Relaxed structures from a DFT study of MoO2F adsorbed on Mo(111)

They can include metastable forms and reference structures, such as a clean host or a free molecule. Learned potentials proposed many of the starting structures, and made any amorphous part.

A slab (FMo85O2), relaxed in rev-vdW-DF2 with the first 42 atoms held:
88
Lattice="11.7814 0 0 -5.8907 10.203 0 0 0 25" pbc="T T F"
Mo 9.257 0.486 6
Mo 1.683 1.943 6
Mo 5.891 3.401 6
Mo -1.683 4.859 6
Mo 2.525 6.316 6
Mo 6.732 7.774 6
Mo -0.841 9.231 6
Mo 6.732 0.972 6.909
Mo -0.841 2.429 6.909
Mo 3.366 3.887 6.909
Mo 7.574 5.344 6.909
Mo 0 6.802 6.909
Mo 4.208 8.26 6.909
Mo -3.366 9.717 6.909
Mo 0 0 7.818
Mo 4.208 1.458 7.818
Mo 8.415 2.915 7.818
Mo 0.842 4.373 7.818
Mo 5.049 5.83 7.818
Mo -2.525 7.288 7.818
Mo 1.683 8.745 7.818
Mo 9.257 0.486 8.727
Mo 1.683 1.943 8.727
Mo 5.891 3.401 8.727
Mo -1.683 4.859 8.727
Mo 2.525 6.316 8.727
Mo 6.732 7.774 8.727
Mo -0.841 9.231 8.727
Mo 6.732 0.972 9.636
Mo -0.841 2.429 9.636
Mo 3.366 3.887 9.636
Mo 7.574 5.344 9.636
Mo 0 6.802 9.636
Mo 4.208 8.26 9.636
Mo -3.366 9.717 9.636
Mo 0 0 10.545
Mo 4.208 1.458 10.545
Mo 8.415 2.915 10.545
Mo 0.842 4.373 10.545
Mo 5.049 5.83 10.545
Mo -2.525 7.288 10.545
Mo 1.683 8.745 10.545
Mo 1.679 1.945 11.44
Mo 9.254 0.488 11.466
Mo 5.89 3.396 11.463
Mo -1.68 4.856 11.475
Mo 2.523 6.309 11.461
Mo 6.731 7.772 11.466
Mo -0.847 9.236 11.473
Mo 6.737 0.971 12.395
Mo -0.849 2.409 12.4
Mo 3.362 3.877 12.388
Mo 7.574 5.349 12.387
Mo -0.001 6.801 12.39
Mo 4.201 8.251 12.38
Mo -3.384 9.708 12.398
Mo 4.194 1.446 13.305
Mo 8.427 2.916 13.302
Mo 0.83 4.361 13.304
Mo 5.042 5.814 13.289
Mo -2.54 7.305 13.303
Mo 1.683 8.743 13.287
Mo 5.88 10.195 13.282
Mo 1.66 1.919 14.208
Mo 5.915 3.405 14.242
Mo -0.856 9.236 14.248
Mo 9.299 0.482 14.292
Mo -1.676 4.863 14.25
Mo 2.519 6.327 14.25
Mo 6.709 7.822 14.288
Mo 6.742 0.976 15.006
Mo 7.578 5.354 15.007
Mo 0.002 6.823 15.01
Mo 4.174 8.216 15.018
Mo -0.895 2.446 15.149
Mo 3.368 3.885 15.063
Mo -3.355 9.676 15.148
Mo 1.669 8.746 15.74
Mo 4.236 1.509 15.815
Mo 8.344 2.942 15.774
Mo 0.866 4.408 15.81
Mo 5.054 5.801 15.754
Mo -2.531 7.233 15.769
Mo 5.744 10.047 15.888
Mo 1.565 1.814 16.68
O 2.974 0.435 16.988
O -0.001 3.009 16.994
F 0.327 0.386 17.788

A slab (FMo85O2), relaxed in rev-vdW-DF2 with the first 42 atoms held:
88
Lattice="11.7814 0 0 -5.8907 10.203 0 0 0 25" pbc="T T F"
Mo 9.257 0.486 6
Mo 1.683 1.943 6
Mo 5.891 3.401 6
Mo -1.683 4.859 6
Mo 2.525 6.316 6
Mo 6.732 7.774 6
Mo -0.841 9.231 6
Mo 6.732 0.972 6.909
Mo -0.841 2.429 6.909
Mo 3.366 3.887 6.909
Mo 7.574 5.344 6.909
Mo 0 6.802 6.909
Mo 4.208 8.26 6.909
Mo -3.366 9.717 6.909
Mo 0 0 7.818
Mo 4.208 1.458 7.818
Mo 8.415 2.915 7.818
Mo 0.842 4.373 7.818
Mo 5.049 5.83 7.818
Mo -2.525 7.288 7.818
Mo 1.683 8.745 7.818
Mo 9.257 0.486 8.727
Mo 1.683 1.943 8.727
Mo 5.891 3.401 8.727
Mo -1.683 4.859 8.727
Mo 2.525 6.316 8.727
Mo 6.732 7.774 8.727
Mo -0.841 9.231 8.727
Mo 6.732 0.972 9.636
Mo -0.841 2.429 9.636
Mo 3.366 3.887 9.636
Mo 7.574 5.344 9.636
Mo 0 6.802 9.636
Mo 4.208 8.26 9.636
Mo -3.366 9.717 9.636
Mo 0 0 10.545
Mo 4.208 1.458 10.545
Mo 8.415 2.915 10.545
Mo 0.842 4.373 10.545
Mo 5.049 5.83 10.545
Mo -2.525 7.288 10.545
Mo 1.683 8.745 10.545
Mo -0.849 9.227 11.443
Mo 9.261 0.484 11.466
Mo 1.679 1.943 11.468
Mo 5.893 3.402 11.463
Mo -1.682 4.866 11.466
Mo 2.52 6.313 11.466
Mo 6.735 7.778 11.471
Mo 6.724 0.965 12.398
Mo -0.835 2.42 12.394
Mo 3.362 3.886 12.389
Mo 7.575 5.34 12.395
Mo 0 6.799 12.398
Mo 4.212 8.253 12.394
Mo -3.369 9.727 12.399
Mo 0.012 0 13.308
Mo 4.192 1.45 13.275
Mo 8.412 2.901 13.279
Mo 0.834 4.378 13.296
Mo 5.038 5.825 13.294
Mo -2.528 7.309 13.303
Mo 1.682 8.74 13.269
Mo 5.864 3.388 14.248
Mo -0.827 9.241 14.224
Mo 9.25 0.442 14.256
Mo 1.732 1.935 14.292
Mo -1.698 4.829 14.255
Mo 2.522 6.348 14.27
Mo 6.739 7.765 14.251
Mo 6.739 0.992 15.022
Mo -0.843 2.416 15.008
Mo 3.353 3.906 15.02
Mo 7.56 5.323 15.006
Mo 4.216 8.243 15.021
Mo 0 6.788 15.058
Mo -3.422 9.741 15.151
Mo 8.41 2.902 15.734
Mo 5.033 5.822 15.746
Mo 11.727 0.024 15.772
Mo 0.808 4.363 15.75
Mo -2.515 7.229 15.792
Mo 4.232 1.577 15.903
Mo 1.676 8.762 15.894
Mo -0.892 9.318 16.779
O -2.809 8.865 16.975
O 0.812 9.148 17.593
F 4.376 0.927 17.833

A slab (FMo85O2), relaxed in rev-vdW-DF2 with the first 42 atoms held:
88
Lattice="11.7814 0 0 -5.8907 10.203 0 0 0 25" pbc="T T F"
Mo 9.257 0.486 6
Mo 1.683 1.943 6
Mo 5.891 3.401 6
Mo -1.683 4.859 6
Mo 2.525 6.316 6
Mo 6.732 7.774 6
Mo -0.841 9.231 6
Mo 6.732 0.972 6.909
Mo -0.841 2.429 6.909
Mo 3.366 3.887 6.909
Mo 7.574 5.344 6.909
Mo 0 6.802 6.909
Mo 4.208 8.26 6.909
Mo -3.366 9.717 6.909
Mo 0 0 7.818
Mo 4.208 1.458 7.818
Mo 8.415 2.915 7.818
Mo 0.842 4.373 7.818
Mo 5.049 5.83 7.818
Mo -2.525 7.288 7.818
Mo 1.683 8.745 7.818
Mo 9.257 0.486 8.727
Mo 1.683 1.943 8.727
Mo 5.891 3.401 8.727
Mo -1.683 4.859 8.727
Mo 2.525 6.316 8.727
Mo 6.732 7.774 8.727
Mo -0.841 9.231 8.727
Mo 6.732 0.972 9.636
Mo -0.841 2.429 9.636
Mo 3.366 3.887 9.636
Mo 7.574 5.344 9.636
Mo 0 6.802 9.636
Mo 4.208 8.26 9.636
Mo -3.366 9.717 9.636
Mo 0 0 10.545
Mo 4.208 1.458 10.545
Mo 8.415 2.915 10.545
Mo 0.842 4.373 10.545
Mo 5.049 5.83 10.545
Mo -2.525 7.288 10.545
Mo 1.683 8.745 10.545
Mo 6.732 7.781 11.445
Mo 9.261 0.484 11.466
Mo 1.685 1.938 11.473
Mo 5.889 3.399 11.468
Mo -1.682 4.86 11.466
Mo 2.522 6.32 11.463
Mo -0.84 9.232 11.467
Mo 6.722 0.963 12.395
Mo -0.846 2.423 12.395
Mo 3.361 3.88 12.394
Mo 7.577 5.346 12.399
Mo 0.004 6.799 12.39
Mo 4.207 8.256 12.396
Mo -3.357 9.705 12.4
Mo 4.193 1.44 13.305
Mo 8.399 2.918 13.28
Mo 0.838 4.378 13.295
Mo 5.039 5.826 13.265
Mo -2.528 7.297 13.28
Mo 1.689 8.742 13.297
Mo -5.875 10.188 13.304
Mo 6.732 7.742 14.224
Mo 9.231 0.506 14.258
Mo 1.665 1.932 14.251
Mo 5.849 3.422 14.258
Mo -1.685 4.875 14.259
Mo 2.544 6.295 14.264
Mo -0.877 9.188 14.286
Mo 6.708 0.968 15.007
Mo -0.86 2.442 15.007
Mo 3.343 3.878 15.021
Mo 7.583 5.314 15.028
Mo 0.018 6.797 15.023
Mo 4.189 8.252 15.053
Mo -3.324 9.734 15.145
Mo 8.4 2.906 15.734
Mo 0.83 4.375 15.746
Mo 11.713 0.004 15.791
Mo 4.241 1.48 15.772
Mo 1.687 8.771 15.752
Mo 5.055 5.818 15.896
Mo -2.436 7.196 15.904
Mo 6.817 7.761 16.78
O -4.391 9.645 16.969
O 5.814 6.372 17.598
F -3.088 7.385 17.834
